Relaxed structures from a DFT study of these cases:
- Ge on Si's site in RuSi (Pm-3m)
- Ge on Ru's site in RuSi (Pm-3m)

They can include metastable forms and reference structures, such as a clean host or a free molecule. Learned potentials proposed many of the starting structures, and made any amorphous part.

A periodic cell (GeRu108Si107), relaxed in r2SCAN:
216
Lattice="8.7415 8.7415 8.7415 -8.7415 8.7415 -8.7415 -8.7415 -8.7415 8.7415" pbc="T T T"
Ru -5.811 8.725 -5.811
Si -10.199 4.369 -4.37
Si -7.285 4.369 -4.371
Si -4.37 4.369 -4.37
Si -7.285 7.282 -4.368
Si -4.369 7.283 -4.369
Si -4.368 10.198 -4.368
Ru -11.655 2.914 -2.915
Ru -8.741 2.913 -2.914
Ru -5.828 2.913 -2.914
Ru -2.915 2.914 -2.915
Ru -8.742 5.827 -2.913
Ru -5.827 5.827 -2.913
Ru -2.914 5.828 -2.914
Ru -5.827 8.741 -2.907
Ru -2.913 8.741 -2.913
Ru -2.913 11.656 -2.913
Si -10.197 1.457 -1.457
Si -7.285 1.457 -1.457
Si -4.372 1.457 -1.457
Si -10.197 4.371 -1.457
Si -7.285 4.371 -1.457
Si -4.372 4.371 -1.457
Si -1.459 4.372 -1.459
Si -7.285 7.285 -1.455
Si -4.37 7.284 -1.455
Si -1.457 7.286 -1.457
Si -4.371 10.198 -1.455
Si -1.457 10.198 -1.457
Si -1.457 13.111 -1.457
Ru -11.649 -0.001 -0.001
Ru -8.74 0 0
Ru -5.829 0 0
Ru -2.92 -0.001 -0.001
Ru -11.649 2.914 -0.001
Ru -8.74 2.914 0
Ru -5.829 2.914 0
Ru -2.92 2.914 -0.001
Ru -0.017 2.931 -0.017
Ru -8.741 5.828 0
Ru -5.828 5.828 0
Ru -2.915 5.828 0
Ru -0.001 5.834 -0.001
Ru -5.828 8.741 0.002
Ru -2.914 8.742 0
Ru 0 8.743 0
Ru -2.914 11.655 0
Ru 0 11.654 0
Ru -0.001 14.563 -0.001
Si -10.197 -1.457 1.457
Si -7.285 -1.457 1.457
Si -4.372 -1.457 1.457
Si -13.093 1.457 1.457
Si -10.195 1.457 1.457
Si -7.285 1.457 1.457
Si -4.374 1.457 1.457
Si -1.476 1.457 1.457
Ge 1.457 1.457 1.457
Si -10.197 4.371 1.457
Si -7.285 4.371 1.457
Si -4.372 4.371 1.457
Si -1.46 4.373 1.457
Si 1.457 4.39 1.457
Si -7.285 7.285 1.457
Si -4.371 7.285 1.457
Si -1.457 7.286 1.457
Si 1.457 7.288 1.457
Si -4.371 10.198 1.457
Si -1.457 10.198 1.457
Si 1.457 10.198 1.457
Si -1.457 13.111 1.457
Si 1.457 13.109 1.457
Si 1.457 16.007 1.457
Ru -11.655 -2.915 2.914
Ru -8.741 -2.914 2.913
Ru -5.828 -2.914 2.913
Ru -2.915 -2.915 2.914
Ru -11.649 -0.001 2.914
Ru -8.74 0 2.914
Ru -5.829 0 2.914
Ru -2.92 -0.001 2.914
Ru -0.017 -0.017 2.931
Ru -11.649 2.914 2.914
Ru -8.74 2.914 2.914
Ru -5.829 2.914 2.914
Ru -2.92 2.914 2.914
Ru -0.017 2.931 2.931
Ru 2.931 2.931 2.931
Ru -8.741 5.828 2.913
Ru -5.828 5.828 2.913
Ru -2.915 5.828 2.914
Ru -0.001 5.834 2.914
Ru 2.914 5.834 2.914
Ru -5.828 8.741 2.912
Ru -2.914 8.742 2.913
Ru 0 8.743 2.914
Ru 2.914 8.743 2.914
Ru -2.914 11.655 2.913
Ru 0 11.654 2.914
Ru 2.914 11.654 2.914
Ru -0.001 14.563 2.914
Ru 2.914 14.563 2.914
Si -10.199 -4.37 4.369
Si -7.285 -4.371 4.369
Si -4.37 -4.37 4.369
Si -10.197 -1.457 4.371
Si -7.285 -1.457 4.371
Si -4.372 -1.457 4.371
Si -1.459 -1.459 4.372
Si -10.197 1.457 4.371
Si -7.285 1.457 4.371
Si -4.372 1.457 4.371
Si -1.46 1.457 4.373
Si 1.457 1.457 4.39
Si -10.197 4.371 4.371
Si -7.285 4.371 4.371
Si -4.372 4.371 4.371
Si -1.459 4.372 4.372
Si 1.457 4.373 4.373
Si 4.372 4.372 4.372
Si -7.285 7.285 4.369
Si -4.37 7.284 4.369
Si -1.457 7.286 4.371
Si 1.457 7.286 4.371
Si 4.371 7.286 4.371
Si -4.371 10.198 4.369
Si -1.457 10.198 4.371
Si 1.457 10.198 4.371
Si 4.371 10.198 4.371
Ru -8.742 -2.913 5.827
Ru -5.827 -2.913 5.827
Ru -2.914 -2.914 5.828
Ru -8.741 0 5.828
Ru -5.828 0 5.828
Ru -2.915 0 5.828
Ru -0.001 -0.001 5.834
Ru -8.741 2.913 5.828
Ru -5.828 2.913 5.828
Ru -2.915 2.914 5.828
Ru -0.001 2.914 5.834
Ru 2.914 2.914 5.834
Ru -8.742 5.827 5.827
Ru -5.827 5.827 5.827
Ru -2.914 5.828 5.828
Ru 0 5.828 5.828
Ru 2.914 5.828 5.828
Ru 5.828 5.828 5.828
Ru -5.827 8.741 5.821
Ru -2.913 8.741 5.827
Ru 0 8.742 5.828
Ru 2.913 8.742 5.828
Ru 5.827 8.741 5.827
Si -7.285 -4.368 7.282
Si -4.369 -4.369 7.283
Si -7.285 -1.455 7.285
Si -4.37 -1.455 7.284
Si -1.457 -1.457 7.286
Si -7.285 1.457 7.285
Si -4.371 1.457 7.285
Si -1.457 1.457 7.286
Si 1.457 1.457 7.288
Si -7.285 4.369 7.285
Si -4.37 4.369 7.284
Si -1.457 4.371 7.286
Si 1.457 4.371 7.286
Si 4.371 4.371 7.286
Si -7.285 7.282 7.282
Si -4.369 7.283 7.283
Si -1.455 7.284 7.284
Si 1.457 7.285 7.285
Si 4.369 7.284 7.284
Si 7.283 7.283 7.283
Si -4.368 10.198 7.282
Si 7.282 10.198 7.282
Ru -5.811 -5.811 8.725
Ru -5.827 -2.907 8.741
Ru -2.913 -2.913 8.741
Ru -5.828 0.002 8.741
Ru -2.914 0 8.742
Ru 0 0 8.743
Ru -5.828 2.912 8.741
Ru -2.914 2.913 8.742
Ru 0 2.914 8.743
Ru 2.914 2.914 8.743
Ru -5.827 5.821 8.741
Ru -2.913 5.827 8.741
Ru 0 5.828 8.742
Ru 2.913 5.828 8.742
Ru 5.827 5.827 8.741
Ru -5.811 8.725 8.725
Ru 8.725 8.725 8.725
Si -4.368 -4.368 10.198
Si -4.371 -1.455 10.198
Si -1.457 -1.457 10.198
Si -4.371 1.457 10.198
Si -1.457 1.457 10.198
Si 1.457 1.457 10.198
Si -4.371 4.369 10.198
Si -1.457 4.371 10.198
Si 1.457 4.371 10.198
Si 4.371 4.371 10.198
Si -4.368 7.282 10.198
Si 7.282 7.282 10.198
Ru -2.913 -2.913 11.656
Ru -2.914 0 11.655
Ru 0 0 11.654
Ru -2.914 2.913 11.655
Ru 0 2.914 11.654
Ru 2.914 2.914 11.654
Si -1.457 -1.457 13.111
Si -1.457 1.457 13.111
Si 1.457 1.457 13.109
Ru -0.001 -0.001 14.563
Ru -0.001 2.914 14.563
Ru 2.914 2.914 14.563
Si 1.457 1.457 16.007

A periodic cell (GeRu107Si108), relaxed in r2SCAN:
216
Lattice="8.7415 8.7415 8.7415 -8.7415 8.7415 -8.7415 -8.7415 -8.7415 8.7415" pbc="T T T"
Si -7.239 7.239 -7.239
Ru -8.741 5.821 -5.821
Ru -5.819 5.819 -5.819
Ru -5.821 8.741 -5.821
Si -10.198 4.367 -4.367
Si -7.285 4.367 -4.367
Si -4.371 4.371 -4.371
Si -7.287 7.287 -4.363
Si -4.367 7.285 -4.367
Si -4.367 10.198 -4.367
Ru -11.653 2.913 -2.913
Ru -8.741 2.912 -2.912
Ru -5.83 2.913 -2.913
Ru -2.922 2.922 -2.922
Ru -8.741 5.826 -2.913
Ru -5.828 5.828 -2.912
Ru -2.913 5.83 -2.913
Ru -5.826 8.741 -2.913
Ru -2.912 8.741 -2.912
Ru -2.913 11.653 -2.913
Si -13.105 1.455 -1.455
Si -10.196 1.457 -1.457
Si -7.287 1.457 -1.457
Si -4.378 1.455 -1.455
Si -1.502 1.502 -1.502
Si -10.198 4.371 -1.456
Si -7.285 4.371 -1.456
Si -4.375 4.375 -1.456
Si -1.455 4.378 -1.455
Si -7.284 7.284 -1.455
Si -4.371 7.285 -1.456
Si -1.457 7.287 -1.457
Si -4.371 10.198 -1.456
Si -1.457 10.196 -1.457
Si -1.455 13.105 -1.455
Ru -14.553 0 0
Ru -11.644 0 0
Ru -8.741 0 0
Ru -5.839 0 0
Ru -2.93 0 0
Ge 0 0 0
Ru -11.654 2.915 0
Ru -8.741 2.914 0
Ru -5.829 2.915 0
Ru -2.921 2.921 0
Ru 0 2.93 0
Ru -8.741 5.827 0
Ru -5.829 5.829 0
Ru -2.915 5.829 0
Ru 0 5.839 0
Ru -5.827 8.741 0
Ru -2.914 8.741 0
Ru 0 8.741 0
Ru 0 11.644 0
Ru -2.915 11.654 0
Ru 0 14.553 0
Si -13.105 -1.455 1.455
Si -10.196 -1.457 1.457
Si -7.287 -1.457 1.457
Si -4.378 -1.455 1.455
Si -1.502 -1.502 1.502
Si -13.105 1.455 1.455
Si -10.196 1.457 1.457
Si -7.287 1.457 1.457
Si -4.378 1.455 1.455
Si -1.502 1.502 1.502
Si 1.502 1.502 1.502
Si -10.198 4.371 1.456
Si -7.285 4.371 1.456
Si -4.375 4.375 1.456
Si -1.455 4.378 1.455
Si 1.455 4.378 1.455
Si -7.284 7.284 1.455
Si -4.371 7.285 1.456
Si -1.457 7.287 1.457
Si 1.457 7.287 1.457
Si -4.371 10.198 1.456
Si -1.457 10.196 1.457
Si 1.457 10.196 1.457
Si -1.455 13.105 1.455
Si 1.455 13.105 1.455
Ru -11.653 -2.913 2.913
Ru -8.741 -2.912 2.912
Ru -5.83 -2.913 2.913
Ru -2.922 -2.922 2.922
Ru -11.654 0 2.915
Ru -8.741 0 2.914
Ru -5.829 0 2.915
Ru -2.921 0 2.921
Ru 0 0 2.93
Ru -11.653 2.913 2.913
Ru -8.741 2.912 2.912
Ru -5.83 2.913 2.913
Ru -2.922 2.922 2.922
Ru 0 2.921 2.921
Ru 2.922 2.922 2.922
Ru -8.741 5.826 2.913
Ru -5.828 5.828 2.912
Ru -2.913 5.83 2.913
Ru 0 5.829 2.915
Ru 2.913 5.83 2.913
Ru -5.826 8.741 2.913
Ru -2.912 8.741 2.912
Ru 0 8.741 2.914
Ru 2.912 8.741 2.912
Ru -2.913 11.653 2.913
Ru 0 11.654 2.915
Ru 2.913 11.653 2.913
Si -10.198 -4.367 4.367
Si -7.285 -4.367 4.367
Si -4.371 -4.371 4.371
Si -10.198 -1.456 4.371
Si -7.285 -1.456 4.371
Si -4.375 -1.456 4.375
Si -1.455 -1.455 4.378
Si -10.198 1.456 4.371
Si -7.285 1.456 4.371
Si -4.375 1.456 4.375
Si -1.455 1.455 4.378
Si 1.455 1.455 4.378
Si -10.198 4.367 4.367
Si -7.285 4.367 4.367
Si -4.371 4.371 4.371
Si -1.456 4.375 4.375
Si 1.456 4.375 4.375
Si 4.371 4.371 4.371
Si -7.287 7.287 4.363
Si -4.367 7.285 4.367
Si -1.456 7.285 4.371
Si 1.456 7.285 4.371
Si 4.367 7.285 4.367
Si -4.367 10.198 4.367
Si -1.456 10.198 4.371
Si 1.456 10.198 4.371
Si 4.367 10.198 4.367
Ru -8.741 -5.821 5.821
Ru -5.819 -5.819 5.819
Ru -8.741 -2.913 5.826
Ru -5.828 -2.912 5.828
Ru -2.913 -2.913 5.83
Ru -8.741 0 5.827
Ru -5.829 0 5.829
Ru -2.915 0 5.829
Ru 0 0 5.839
Ru -8.741 2.913 5.826
Ru -5.828 2.912 5.828
Ru -2.913 2.913 5.83
Ru 0 2.915 5.829
Ru 2.913 2.913 5.83
Ru -8.741 5.821 5.821
Ru -5.819 5.819 5.819
Ru -2.912 5.828 5.828
Ru 0 5.829 5.829
Ru 2.912 5.828 5.828
Ru 5.819 5.819 5.819
Ru -5.821 8.741 5.821
Ru -2.913 8.741 5.826
Ru 0 8.741 5.827
Ru 2.913 8.741 5.826
Ru 5.821 8.741 5.821
Si -7.239 -7.239 7.239
Si -7.239 7.239 7.239
Si 7.239 7.239 7.239
Si -7.287 -4.363 7.287
Si -4.367 -4.367 7.285
Si -7.284 -1.455 7.284
Si -4.371 -1.456 7.285
Si -1.457 -1.457 7.287
Si -7.284 1.455 7.284
Si -4.371 1.456 7.285
Si -1.457 1.457 7.287
Si 1.457 1.457 7.287
Si -7.287 4.363 7.287
Si -4.367 4.367 7.285
Si -1.456 4.371 7.285
Si 1.456 4.371 7.285
Si 4.367 4.367 7.285
Si -4.363 7.287 7.287
Si -1.455 7.284 7.284
Si 1.455 7.284 7.284
Si 4.363 7.287 7.287
Ru -5.821 -5.821 8.741
Ru -5.826 -2.913 8.741
Ru -2.912 -2.912 8.741
Ru -5.827 0 8.741
Ru -2.914 0 8.741
Ru 0 0 8.741
Ru -5.826 2.913 8.741
Ru -2.912 2.912 8.741
Ru 0 2.914 8.741
Ru 2.912 2.912 8.741
Ru -5.821 5.821 8.741
Ru -2.913 5.826 8.741
Ru 0 5.827 8.741
Ru 2.913 5.826 8.741
Ru 5.821 5.821 8.741
Si -4.367 -4.367 10.198
Si -4.371 -1.456 10.198
Si -1.457 -1.457 10.196
Si -4.371 1.456 10.198
Si -1.457 1.457 10.196
Si 1.457 1.457 10.196
Si -4.367 4.367 10.198
Si -1.456 4.371 10.198
Si 1.456 4.371 10.198
Si 4.367 4.367 10.198
Ru 0 0 11.644
Ru -2.913 -2.913 11.653
Ru -2.915 0 11.654
Ru -2.913 2.913 11.653
Ru 0 2.915 11.654
Ru 2.913 2.913 11.653
Si -1.455 -1.455 13.105
Si -1.455 1.455 13.105
Si 1.455 1.455 13.105
Ru 0 0 14.553
